Relaxed crystal structures

Nb2MoZn6 (I4/mmm), relaxed in r2SCAN:
{"group": "I4/mmm", "cell": {"a": 2.826, "c": 33.446}, "sites": [["Nb", "4e", 0, 0, 0.3342], ["Mo", "2a", 0, 0, 0], ["Zn", "4e", 0, 0, 0.1069], ["Zn", "4e", 0, 0, 0.2249], ["Zn", "4e", 0, 0, 0.4438]]}

Nb2MoZn6 (P-3m1), relaxed in r2SCAN:
{"group": "P-3m1", "cell": {"a": 4.957, "c": 12.146}, "sites": [["Nb", "2c", 0, 0, 0.1276], ["Mo", "2d", "1/3", "2/3", 0.7914], ["Nb", "2d", "1/3", "2/3", 0.5456], ["Zn", "1b", 0, 0, 0.5], ["Zn", "2d", "1/3", "2/3", 0.166], ["Zn", "3e", 0.5, 0, 0], ["Zn", "6i", 0.833, 0.167, 0.6677]]}

Nb2MoZn6 (P63/mmc), relaxed in r2SCAN:
{"group": "P6_3/mmc", "cell": {"a": 4.978, "c": 24.076}, "sites": [["Nb", "4f", "1/3", "2/3", 0.0246], ["Mo", "4f", "1/3", "2/3", 0.1445], ["Nb", "4f", "2/3", "1/3", 0.188], ["Zn", "2a", 0, 0, 0], ["Zn", "4e", 0, 0, 0.1668], ["Zn", "12k", 0.8282, 0.6564, 0.0837], ["Zn", "6h", 0.1724, 0.3448, 0.25]]}

Nb2MoZn6 (Cmc21), relaxed in r2SCAN:
{"group": "Cmc2_1", "cell": {"a": 4.978, "b": 25.877, "c": 8.023}, "sites": [["Mo", "4a", 0, 0.9445, 0.067], ["Nb", "4a", 0, 0.9458, 0.4276], ["Nb", "4a", 0, 0.2767, 0.0671], ["Mo", "4a", 0, 0.2778, 0.4297], ["Nb", "4a", 0, 0.6127, 0.0642], ["Nb", "4a", 0, 0.6098, 0.4331], ["Zn", "4a", 0, 0.8335, -0.0013], ["Zn", "4a", 0, 0.1671, -0.0019], ["Zn", "4a", 0, 0.4996, -0.0024], ["Zn", "4a", 0, 0.1094, 0.2494], ["Zn", "4a", 0, 0.4427, 0.2475], ["Zn", "4a", 0, 0.7759, 0.2476], ["Zn", "8b", 0.2577, 0.8619, 0.2484], ["Zn", "8b", 0.2577, 0.1955, 0.249], ["Zn", "8b", 0.2587, 0.5288, 0.2469]]}

Nb2MoZn6 (R-3m), relaxed in r2SCAN:
{"group": "R-3m", "cell": {"a": 4.976, "c": 36.151}, "sites": [["Nb", "6c", 0, 0, 0.3172], ["Mo", "6c", 0, 0, 0.2363], ["Nb", "6c", 0, 0, 0.459], ["Zn", "3a", 0, 0, 0], ["Zn", "6c", 0, 0, 0.1103], ["Zn", "18h", 0.172, 0.828, 0.0556], ["Zn", "9d", 0.5, 0, 0.5]]}

Nb2MoZn6 (Cmc21), relaxed in r2SCAN:
{"group": "Cmc2_1", "cell": {"a": 14.936, "b": 8.623, "c": 8.023}, "sites": [["Mo", "8b", 0.3331, 0.3336, 0.068], ["Nb", "4a", 0, 0.333, 0.0664], ["Nb", "8b", 0.3313, 0.3353, 0.4307], ["Nb", "4a", 0, 0.3289, 0.4347], ["Zn", "4a", 0, -0.0005, 0.0001], ["Zn", "8b", 0.3334, 0.0003, 0.0001], ["Zn", "4a", 0, 0.8286, 0.2494], ["Zn", "8b", 0.3332, 0.8276, 0.2497], ["Zn", "8b", 0.0867, 0.0849, 0.2497], ["Zn", "8b", 0.2477, 0.0864, 0.2494], ["Zn", "8b", 0.4191, 0.0869, 0.2494]]}

NbMoZn4 (P63mc), relaxed in r2SCAN:
{"group": "P6_3mc", "cell": {"a": 4.953, "c": 7.996}, "sites": [["Mo", "2b", "1/3", "2/3", 0.068], ["Nb", "2b", "1/3", "2/3", 0.4337], ["Zn", "2a", 0, 0, 0.0017], ["Zn", "6c", 0.8282, 0.1718, 0.251]]}

Nb2MoZn6 (P3m1), relaxed in r2SCAN:
{"group": "P3m1", "cell": {"a": 4.98, "c": 48.122}, "sites": [["Mo", "1b", "1/3", "2/3", 0.011], ["Mo", "1c", "2/3", "1/3", 0.0937], ["Mo", "1b", "1/3", "2/3", 0.1766], ["Mo", "1c", "2/3", "1/3", 0.2594], ["Mo", "1b", "1/3", "2/3", 0.3422], ["Mo", "1c", "2/3", "1/3", 0.425], ["Mo", "1b", "1/3", "2/3", 0.5078], ["Mo", "1c", "2/3", "1/3", 0.5906], ["Nb", "1b", "1/3", "2/3", 0.6741], ["Nb", "1c", "2/3", "1/3", 0.7584], ["Nb", "1b", "1/3", "2/3", 0.8429], ["Nb", "1c", "2/3", "1/3", 0.9273], ["Nb", "1b", "1/3", "2/3", 0.0714], ["Nb", "1c", "2/3", "1/3", 0.1541], ["Nb", "1b", "1/3", "2/3", 0.2369], ["Nb", "1c", "2/3", "1/3", 0.3196], ["Nb", "1b", "1/3", "2/3", 0.4024], ["Nb", "1c", "2/3", "1/3", 0.4852], ["Nb", "1b", "1/3", "2/3", 0.5677], ["Nb", "1c", "2/3", "1/3", 0.6502], ["Nb", "1b", "1/3", "2/3", 0.7353], ["Nb", "1c", "2/3", "1/3", 0.8197], ["Nb", "1b", "1/3", "2/3", 0.9045], ["Nb", "1c", "2/3", "1/3", 0.9892], ["Zn", "1a", 0, 0, -0.0004], ["Zn", "1a", 0, 0, 0.0828], ["Zn", "1a", 0, 0, 0.1655], ["Zn", "1a", 0, 0, 0.2483], ["Zn", "1a", 0, 0, 0.3311], ["Zn", "1a", 0, 0, 0.4138], ["Zn", "1a", 0, 0, 0.4965], ["Zn", "1a", 0, 0, 0.5793], ["Zn", "1a", 0, 0, 0.6627], ["Zn", "1a", 0, 0, 0.747], ["Zn", "1a", 0, 0, 0.8314], ["Zn", "1a", 0, 0, 0.9158], ["Zn", "3d", 0.8278, 0.1722, 0.0412], ["Zn", "3d", 0.1721, 0.8279, 0.124], ["Zn", "3d", 0.8279, 0.1721, 0.2068], ["Zn", "3d", 0.1721, 0.8279, 0.2896], ["Zn", "3d", 0.8279, 0.1721, 0.3723], ["Zn", "3d", 0.1721, 0.8279, 0.4551], ["Zn", "3d", 0.8279, 0.1721, 0.5378], ["Zn", "3d", 0.1719, 0.8281, 0.6207], ["Zn", "3d", 0.828, 0.172, 0.7047], ["Zn", "3d", 0.1721, 0.8279, 0.7891], ["Zn", "3d", 0.8279, 0.1721, 0.8736], ["Zn", "3d", 0.1724, 0.8276, 0.9579]]}

Nb2MoZn6 (Cmmm), relaxed in r2SCAN:
{"group": "Cmmm", "cell": {"a": 35.706, "b": 3.864, "c": 3.906}, "sites": [["Mo", "2a", 0, 0, 0], ["Mo", "2c", 0.5, 0, 0.5], ["Nb", "4g", 0.5588, 0, 0], ["Zn", "4h", 0.0568, 0, 0.5], ["Zn", "4g", 0.1144, 0, 0], ["Zn", "4h", 0.6143, 0, 0.5], ["Nb", "4g", 0.6692, 0, 0], ["Zn", "4h", 0.1697, 0, 0.5], ["Zn", "4g", 0.2264, 0, 0], ["Zn", "4h", 0.7222, 0, 0.5]]}

Nb2MoZn6 (P63/mmc), no spin, relaxed in r2SCAN:
{"group": "P6_3/mmc", "cell": {"a": 4.968, "c": 48.351}, "sites": [["Nb", "4e", 0, 0, 0.031], ["Mo", "4f", "2/3", "1/3", 0.0518], ["Nb", "4f", "2/3", "1/3", 0.1135], ["Nb", "4e", 0, 0, 0.1371], ["Mo", "4e", 0, 0, 0.1973], ["Nb", "4f", "1/3", "2/3", 0.2182], ["Zn", "4f", "1/3", "2/3", 0.0422], ["Zn", "4f", "1/3", "2/3", 0.1244], ["Zn", "4f", "2/3", "1/3", 0.209], ["Zn", "6g", 0.5, 0, 0], ["Zn", "12k", 0.1613, 0.3226, 0.0832], ["Zn", "12k", 0.5002, 0.0004, 0.1669], ["Zn", "6h", 0.8394, 0.6788, 0.25]]}
